Relaxed point defects in ZnO (F-43m)

Each is one defect in a periodic cell, named by the atoms that it adds and removes. Nearby atoms may have rearranged, and its site needn't be the most stable one. Unless it was free, the lattice is the bulk crystal's, which may come from another functional.

One interstitial O atom (O28Zn27, charge -2), loosely relaxed in r2SCAN:
55
Lattice="-6.8295 0 6.8295 0 6.8295 6.8295 -6.8295 6.8295 0" pbc="T T T"
Zn -2.256 2.256 0.023
Zn -4.571 4.57 0.024
Zn -2.253 0.023 2.257
Zn -0.027 2.254 2.255
Zn -6.803 4.571 2.259
Zn -4.575 6.803 2.256
O -3.413 3.413 3.422
O -5.696 5.695 3.43
O -7.959 7.96 3.429
Zn -4.571 0.021 4.571
Zn -6.808 2.258 4.57
Zn -4.561 4.561 4.567
Zn -0.023 4.57 4.571
Zn -6.83 6.825 4.568
Zn -2.257 6.807 4.572
Zn -9.095 9.094 4.567
O -5.699 3.422 5.7
O -7.982 5.675 5.685
O -3.422 5.698 5.701
O -10.235 7.958 5.7
O -5.678 7.979 5.685
O -7.959 10.234 5.701
Zn -4.574 2.255 6.805
Zn -6.83 4.56 6.833
Zn -2.254 4.573 6.805
Zn -9.097 6.829 6.833
Zn -4.561 6.827 6.834
Zn -6.83 9.095 6.834
O -10.24 10.241 7.727
O -7.965 3.423 7.966
O -10.235 5.694 7.966
O -5.672 5.671 7.991
O -12.537 7.95 7.954
O -7.985 7.985 7.991
O -3.422 7.962 7.966
O -5.694 10.233 7.968
O -7.95 12.534 7.956
Zn -9.097 4.563 9.1
Zn -6.829 6.829 9.097
Zn -4.559 9.095 9.101
Zn -9.16 9.154 9.152
Zn -11.336 11.331 9.153
O -7.961 5.698 10.239
O -10.247 7.724 10.245
O -5.697 7.962 10.238
O -12.764 10.242 10.242
O -10.251 10.239 10.248
O -7.733 10.248 10.247
O -10.24 12.759 10.244
Zn -11.342 9.145 11.339
Zn -9.155 11.334 11.336
O -7.953 7.953 12.536
O -12.532 12.53 12.535
O -10.242 10.243 12.765
Zn -6.828 6.826 13.654

One interstitial Zn atom (O27Zn28, charge +2), loosely relaxed in r2SCAN:
55
Lattice="-6.8295 0 6.8295 0 6.8295 6.8295 -6.8295 6.8295 0" pbc="T T T"
Zn -0.021 0.018 0.021
Zn -2.259 2.257 0.02
Zn -4.554 4.555 0.257
Zn -2.258 0.017 2.259
Zn -4.535 2.277 2.279
Zn -0.022 2.256 2.257
Zn -2.276 4.539 2.278
Zn -6.831 4.565 2.281
Zn -4.57 6.828 2.278
O -3.413 3.415 3.419
O -5.693 5.692 3.419
O -7.969 7.967 3.417
Zn -4.547 0.251 4.546
Zn -2.276 2.278 4.542
Zn -6.833 6.827 4.542
Zn -4.558 8.849 4.549
Zn -6.829 2.275 4.573
Zn -8.854 4.552 4.552
Zn -4.553 4.553 4.554
Zn -0.258 4.556 4.554
Zn -2.279 6.83 4.572
O -5.692 3.416 5.695
O -7.945 5.72 5.727
O -3.416 5.691 5.696
O -5.723 7.941 5.726
O -10.216 7.994 5.726
O -7.994 10.215 5.728
Zn -4.572 2.275 6.828
Zn -6.832 4.537 6.83
Zn -2.281 4.567 6.833
Zn -9.092 6.846 6.847
Zn -4.54 6.828 6.831
Zn -6.844 9.092 6.848
O -5.727 5.724 7.945
O -10.216 10.21 7.945
O -7.969 3.412 7.972
O -10.214 5.723 7.999
O -12.525 7.967 7.972
O -7.968 7.968 7.969
O -3.413 7.965 7.973
O -5.721 10.213 8.001
O -7.969 12.52 7.973
Zn -4.559 4.55 8.852
Zn -6.846 6.851 9.091
Zn -9.09 9.089 9.089
O -7.996 5.727 10.216
O -10.213 7.941 10.217
O -5.723 7.997 10.218
O -7.942 10.208 10.219
O -12.503 10.262 10.264
O -10.269 12.497 10.269
Zn -11.387 11.373 11.396
O -7.969 7.966 12.529
O -10.26 10.258 12.508
O -12.507 12.502 12.508

O in place of one Zn atom (O28Zn26, charge -2), loosely relaxed in r2SCAN:
54
Lattice="-6.8295 0 6.8295 0 6.8295 6.8295 -6.8295 6.8295 0" pbc="T T T"
Zn -0.065 2.29 2.269
Zn -2.276 4.512 2.277
Zn -4.441 6.653 2.369
O -3.423 3.383 3.405
O -5.725 5.634 3.411
O -7.997 7.95 3.4
Zn -4.551 4.539 4.525
Zn -6.848 6.811 4.512
Zn -9.122 9.066 4.545
Zn -2.224 6.787 4.606
Zn -6.837 11.397 4.599
O -5.723 3.478 5.622
O -8 5.687 5.663
O -3.444 5.659 5.672
O -5.71 7.946 5.665
O -10.258 7.952 5.676
O -7.998 10.196 5.672
Zn -4.643 2.253 6.74
Zn -6.847 4.549 6.799
Zn -9.14 6.812 6.811
Zn -4.553 6.819 6.806
Zn -6.848 9.087 6.814
Zn -9.104 11.371 6.824
Zn -4.595 11.356 6.794
O -6.282 1.161 7.263
O -10.224 5.621 7.946
O -3.429 7.963 7.949
O -10.294 10.217 7.913
O -7.986 3.445 7.953
O -5.711 5.691 7.953
O -7.998 7.948 7.958
O -5.698 10.193 7.964
O -8.078 12.406 8.013
O -12.127 8.174 8.476
Zn -2.258 6.789 9.036
Zn -6.871 11.382 9.028
Zn -6.855 6.817 9.112
Zn -9.168 9.105 9.097
Zn -4.562 9.071 9.093
Zn -11.39 11.351 9.099
O -7.986 5.65 10.225
O -5.701 7.957 10.223
O -7.989 10.231 10.207
O -10.27 12.526 10.227
O -10.212 7.916 10.281
O -12.554 10.258 10.255
Zn -11.379 9.103 11.338
Zn -9.148 11.344 11.343
Zn -4.628 6.792 11.417
Zn -6.856 9.08 11.386
O -8.07 8.05 12.38
O -12.448 12.398 12.444
O -10.247 10.207 12.521
Zn -9.039 9.047 13.635

O in place of one Zn atom (O28Zn26, charge -1, atomic moments summing to 0.9 μB), loosely relaxed in r2SCAN:
54
Lattice="-6.8295 0 6.8295 0 6.8295 6.8295 -6.8295 6.8295 0" pbc="T T T"
Zn -2.301 4.528 2.247
Zn -0.07 2.318 2.321
Zn -4.515 6.76 2.321
O -3.432 3.397 3.395
O -5.707 5.683 3.405
O -7.977 7.954 3.403
Zn -2.291 2.258 4.522
Zn -4.572 4.538 4.522
Zn -6.851 6.811 4.543
Zn -0.036 4.559 4.561
Zn -2.273 6.795 4.559
Zn -4.547 9.115 4.573
O -5.697 3.428 5.687
O -7.98 5.682 5.694
O -3.451 5.659 5.668
O -5.712 7.95 5.688
O -10.233 7.967 5.688
O -8.002 10.21 5.669
Zn -4.439 2.396 6.743
Zn -6.841 4.55 6.827
Zn -2.236 4.596 6.819
Zn -9.113 6.822 6.827
Zn -4.56 6.804 6.821
Zn -6.857 9.101 6.822
Zn -2.281 9.05 6.821
Zn -4.609 11.38 6.822
O -13.043 7.443 6.944
O -7.98 3.399 7.954
O -10.26 5.68 7.955
O -5.704 5.676 7.98
O -3.448 7.95 7.973
O -7.984 7.956 7.98
O -12.371 8.117 8.047
O -5.708 10.211 7.973
O -10.23 10.26 7.995
O -8.069 12.417 8.061
Zn -6.835 6.824 9.127
Zn -2.276 6.791 9.067
Zn -9.097 9.121 9.142
Zn -4.581 9.077 9.097
Zn -11.368 11.393 9.142
Zn -6.866 11.381 9.069
O -8.002 5.658 10.208
O -10.277 7.957 10.233
O -12.534 10.215 10.232
O -5.696 7.959 10.253
O -7.949 10.228 10.275
O -10.255 12.536 10.274
Zn -6.843 9.044 11.439
Zn -9.129 11.354 11.369
Zn -11.437 13.643 11.438
O -8.117 8.035 12.407
O -12.451 12.372 12.405
O -10.252 10.238 12.546

O in place of one Zn atom (O28Zn26, charge +1, atomic moments summing to 0.9 μB), loosely relaxed in r2SCAN:
54
Lattice="-6.8295 0 6.8295 0 6.8295 6.8295 -6.8295 6.8295 0" pbc="T T T"
Zn -2.326 2.356 0.111
Zn -4.52 2.276 2.286
Zn -0.125 2.319 2.299
Zn -4.456 6.749 2.38
O -3.412 3.462 3.411
O -5.712 5.724 3.396
O -7.993 7.948 3.397
Zn -6.697 2.336 4.504
Zn -2.292 2.273 4.519
Zn -4.525 4.626 4.546
Zn -6.835 11.334 4.55
Zn -6.853 6.847 4.561
Zn -2.209 6.803 4.619
Zn -4.561 9.095 4.573
O -5.671 3.501 5.668
O -7.985 5.686 5.672
O -3.378 5.719 5.719
O -10.247 7.95 5.655
O -5.69 7.952 5.701
O -7.984 10.208 5.679
Zn -4.526 2.309 6.692
O -6.898 0.426 6.826
Zn -6.83 4.597 6.824
Zn -9.091 6.846 6.801
Zn -6.824 9.103 6.833
Zn -9.121 11.322 6.834
Zn -4.564 11.369 6.847
Zn -4.552 6.833 6.854
O -12.851 8.073 7.63
O -7.99 3.504 7.985
O -10.263 5.734 7.953
O -5.674 5.68 7.982
O -7.959 7.952 7.969
O -3.393 7.958 7.986
O -10.301 10.142 7.965
O -5.672 10.218 7.986
O -8.129 12.309 8.12
Zn -9.104 4.631 9.132
Zn -6.795 6.837 9.097
Zn -9.088 9.089 9.101
Zn -11.387 11.336 9.1
Zn -6.824 11.348 9.102
Zn -9.108 13.607 9.097
O -5.655 7.959 10.248
O -12.535 10.16 10.206
O -10.263 12.472 10.238
O -7.933 5.727 10.279
O -10.199 7.941 10.299
O -7.958 10.182 10.286
Zn -9.113 11.361 11.368
Zn -11.383 13.617 11.376
O -12.39 12.347 12.381
O -10.223 10.209 12.533
O -7.768 8.058 12.717

Zn in place of one O atom (O26Zn28, charge +4), relaxed in r2SCAN:
54
Lattice="-6.8295 0 6.8295 0 6.8295 6.8295 -6.8295 6.8295 0" pbc="T T T"
Zn -6.763 6.898 2.206
Zn -0.215 2.679 2.495
Zn -4.15 6.609 2.496
O -5.718 5.759 3.349
O -3.395 3.435 3.394
O -7.901 7.943 3.352
Zn -2.278 2.322 4.554
Zn -4.51 4.553 4.552
Zn -4.546 9.113 4.599
Zn -6.838 6.823 4.815
O -5.686 3.44 5.664
O -8.003 5.656 5.71
O -3.393 5.712 5.672
O -10.219 7.972 5.664
O -5.672 7.988 5.715
O -7.947 10.265 5.674
Zn -0.22 6.604 6.425
Zn -4.324 2.506 6.598
Zn -6.812 4.573 6.819
Zn -2.278 4.552 6.786
Zn -9.088 6.847 6.82
Zn -4.558 6.821 6.832
Zn -6.838 9.099 6.835
Zn -2.323 9.113 6.82
Zn -4.544 11.332 6.821
O -7.981 3.422 7.917
O -10.236 5.675 7.917
O -3.435 7.989 7.949
O -5.687 5.684 7.961
O -7.975 7.97 7.962
O -5.671 10.223 7.951
O -10.219 10.268 7.963
O -7.904 12.582 8
Zn -9.087 4.571 9.078
Zn -4.55 4.571 9.084
Zn -6.81 6.848 9.082
Zn -2.548 6.813 9.112
Zn -9.089 9.106 9.084
Zn -4.56 9.097 9.113
Zn -6.846 11.11 9.113
O -7.961 5.697 10.237
O -10.237 8.019 10.262
O -5.687 7.97 10.25
O -8.007 10.219 10.285
O -12.468 10.255 10.265
O -10.265 12.48 10.284
Zn -6.804 4.572 11.363
Zn -4.549 6.846 11.36
Zn -9.085 6.856 11.362
Zn -6.811 9.108 11.36
Zn -9.13 11.356 11.407
O -7.981 8.02 12.518
O -10.25 10.237 12.53
O -12.466 12.501 12.515

One O vacancy (O63Zn64, charge +2), relaxed in r2SCAN:
127
Lattice="-9.106 0 9.106 0 9.106 9.106 -9.106 9.106 0" pbc="T T T"
Zn -2.311 4.588 2.277
Zn -4.518 6.795 2.277
Zn -0.244 2.521 2.521
Zn -6.586 8.862 2.52
O -3.408 3.41 3.411
O -5.696 5.697 3.411
O -7.985 7.964 3.418
O -10.247 10.226 3.418
Zn -2.312 2.276 4.589
Zn -4.554 4.553 4.552
Zn -0.001 4.588 4.588
Zn -6.829 6.795 4.588
Zn -9.106 9.106 4.591
Zn -4.518 9.106 4.588
Zn -6.83 11.383 4.59
O -5.696 3.409 5.698
O -7.993 5.69 5.692
O -3.414 5.691 5.691
O -10.246 7.965 5.687
O -5.694 7.971 5.684
O -12.521 10.217 5.692
O -7.968 10.244 5.697
O -10.24 12.516 5.684
Zn -4.518 2.276 6.794
Zn -6.829 4.588 6.795
Zn -2.277 4.553 6.83
Zn -9.119 6.84 6.839
Zn -4.553 6.83 6.83
Zn -0.001 6.795 6.794
Zn -11.373 9.092 6.84
Zn -6.829 9.107 6.846
Zn -2.311 9.106 6.794
Zn -9.106 11.383 6.846
Zn -4.563 11.397 6.839
Zn -6.817 13.65 6.839
O -7.985 3.417 7.965
O -10.246 5.686 7.966
O -5.695 5.684 7.972
O -12.526 7.965 7.966
O -7.97 7.967 7.967
O -3.408 7.972 7.972
O -14.795 10.226 7.965
O -10.245 10.241 7.967
O -5.69 10.247 7.966
O -12.528 12.516 7.972
O -7.965 12.522 7.967
O -10.241 14.804 7.972
Zn -6.585 2.52 8.862
Zn -0.244 8.862 8.862
Zn -9.106 4.591 9.106
Zn -4.518 4.588 9.107
Zn -11.373 6.84 9.093
Zn -6.829 6.847 9.106
Zn -2.312 6.795 9.106
Zn -13.622 9.106 9.106
Zn -9.103 9.11 9.108
Zn -4.569 9.107 9.106
Zn -11.366 11.383 9.106
Zn -6.833 11.38 9.108
Zn -2.313 11.384 9.106
Zn -9.106 13.643 9.106
Zn -4.563 13.65 9.093
Zn -6.829 15.899 9.106
O -10.247 3.417 10.227
O -12.521 5.691 10.218
O -7.967 5.696 10.244
O -14.794 7.964 10.227
O -10.245 7.967 10.241
O -5.69 7.967 10.247
O -12.515 10.244 10.244
O -7.968 10.244 10.243
O -3.42 10.244 10.244
O -10.246 12.522 10.247
O -5.69 12.521 10.241
O -7.968 14.792 10.245
O -14.794 12.523 10.262
O -12.521 14.797 10.271
O -10.247 17.07 10.262
Zn -6.83 4.59 11.382
Zn -9.106 6.847 11.381
Zn -4.563 6.84 11.396
Zn -11.366 9.107 11.382
Zn -6.832 9.11 11.378
Zn -2.313 9.106 11.383
Zn -13.622 11.383 11.383
Zn -9.103 11.38 11.378
Zn -4.57 11.382 11.382
Zn -11.373 13.65 11.396
Zn -6.83 13.642 11.382
Zn -9.106 15.899 11.383
O -10.239 5.684 12.516
O -12.527 7.972 12.516
O -7.965 7.967 12.521
O -10.245 10.247 12.521
O -5.69 10.241 12.521
O -14.794 10.261 12.524
O -17.056 12.523 12.524
O -12.526 12.523 12.523
O -7.971 12.521 12.521
O -14.796 14.793 12.522
O -10.246 14.802 12.523
O -12.516 17.071 12.523
Zn -6.817 6.84 13.649
Zn -9.106 9.107 13.641
Zn -4.563 9.093 13.649
Zn -11.372 11.397 13.648
Zn -6.83 11.383 13.641
Zn -9.118 13.65 13.649
Zn -11.382 6.831 13.658
Zn -13.655 13.665 13.663
Zn -11.387 15.932 13.664
O -10.24 7.972 14.803
O -7.968 10.244 14.792
O -12.521 10.271 14.797
O -14.795 12.523 14.792
O -10.246 12.523 14.802
O -17.048 14.797 14.797
O -12.521 14.797 14.797
O -14.796 17.071 14.802
Zn -6.829 9.106 15.899
Zn -9.106 11.384 15.899
Zn -11.387 13.665 15.93
Zn -13.655 15.932 15.93
O -10.247 10.261 17.07
O -12.516 12.523 17.071
O -14.795 14.802 17.072
O -17.057 17.07 17.071

One Zn vacancy (O64Zn63, charge -2), relaxed in r2SCAN:
127
Lattice="-9.106 0 9.106 0 9.106 9.106 -9.106 9.106 0" pbc="T T T"
Zn -4.553 4.555 0.007
Zn -4.547 2.278 2.273
Zn -6.83 4.561 2.273
Zn -2.277 4.551 2.275
Zn -4.56 6.833 2.274
O -3.419 3.419 3.417
O -5.688 5.688 3.417
O -7.958 7.957 3.426
O -10.256 10.254 3.426
Zn -2.276 2.277 4.544
Zn -4.553 4.555 4.549
Zn -6.831 6.831 4.545
Zn -9.106 9.106 4.523
Zn -4.552 0.009 4.551
Zn -6.828 2.278 4.553
Zn -9.097 4.553 4.552
Zn -0.009 4.554 4.552
Zn -2.278 6.832 4.556
Zn -4.554 9.099 4.553
O -5.686 3.419 5.683
O -7.959 5.694 5.693
O -3.42 5.687 5.685
O -10.243 7.967 5.685
O -5.696 7.96 5.693
O -7.969 10.243 5.686
O -12.516 10.251 5.692
O -10.252 12.517 5.693
Zn -4.556 2.277 6.826
Zn -6.83 4.548 6.827
Zn -2.277 4.559 6.827
Zn -9.111 6.823 6.823
Zn -4.55 6.83 6.827
Zn -11.387 9.101 6.823
Zn -6.825 9.112 6.824
Zn -9.101 11.389 6.823
Zn -2.238 9.109 6.871
O -7.956 3.428 7.955
O -10.243 5.685 7.969
O -5.695 5.693 7.958
O -12.526 7.968 7.968
O -7.967 7.966 7.966
O -3.429 7.954 7.956
O -10.245 10.245 7.966
O -5.686 10.242 7.969
O -14.782 10.256 7.953
O -12.517 12.517 7.958
O -7.969 12.526 7.968
O -10.256 14.783 7.955
Zn -9.106 4.523 9.106
Zn -4.554 4.553 9.095
Zn -11.387 6.825 9.1
Zn -6.825 6.823 9.111
Zn -2.238 6.869 9.108
Zn -13.689 9.107 9.105
Zn -9.106 9.106 9.105
Zn -4.523 9.106 9.106
Zn -15.974 11.342 9.107
Zn -11.388 11.388 9.11
Zn -6.825 11.389 9.1
Zn -9.106 13.689 9.105
O -7.969 5.685 10.243
O -10.245 7.966 10.245
O -5.686 7.967 10.243
O -12.526 10.243 10.242
O -7.967 10.245 10.244
O -14.785 12.532 10.229
O -10.244 12.526 10.243
O -12.533 14.783 10.229
O -10.257 3.428 10.256
O -12.519 5.696 10.251
O -14.786 7.958 10.254
O -16.985 10.334 10.331
O -3.427 10.255 10.255
O -5.695 12.518 10.25
O -7.957 14.786 10.253
O -10.335 16.984 10.332
Zn -9.103 2.238 11.342
Zn -15.977 9.111 11.342
Zn -2.237 9.102 11.341
Zn -9.11 15.976 11.342
Zn -9.101 6.824 11.387
Zn -11.388 9.113 11.387
Zn -6.825 9.1 11.387
Zn -13.686 11.383 11.382
Zn -9.112 11.388 11.387
Zn -15.935 13.632 11.382
Zn -11.383 13.685 11.383
Zn -13.633 15.934 11.382
O -10.253 5.695 12.517
O -12.519 7.961 12.516
O -7.968 7.968 12.526
O -14.786 10.23 12.532
O -10.243 10.243 12.526
O -5.693 10.251 12.514
O -17.089 12.532 12.533
O -12.517 12.516 12.518
O -7.96 12.519 12.514
O -14.8 14.799 12.518
O -10.23 14.784 12.532
O -12.532 17.086 12.532
Zn -15.936 11.383 13.632
Zn -11.383 15.935 13.632
Zn -9.106 9.106 13.689
Zn -11.382 11.383 13.686
Zn -13.659 13.659 13.659
Zn -15.935 15.935 13.685
O -10.257 7.957 14.783
O -12.533 10.23 14.786
O -7.954 10.257 14.781
O -14.8 12.517 14.801
O -10.229 12.532 14.785
O -17.088 14.785 14.785
O -12.517 14.799 14.801
O -14.784 17.088 14.784
Zn -13.633 11.383 15.936
Zn -11.382 13.632 15.936
Zn -15.936 13.687 15.935
Zn -13.685 15.936 15.935
Zn -9.104 6.871 15.974
Zn -6.869 9.105 15.972
Zn -9.108 11.342 15.974
O -10.332 10.333 16.984
O -16.984 16.986 16.981
O -12.532 12.532 17.089
O -14.786 14.786 17.087
Zn -11.341 11.343 18.208
Zn -15.976 15.978 18.207
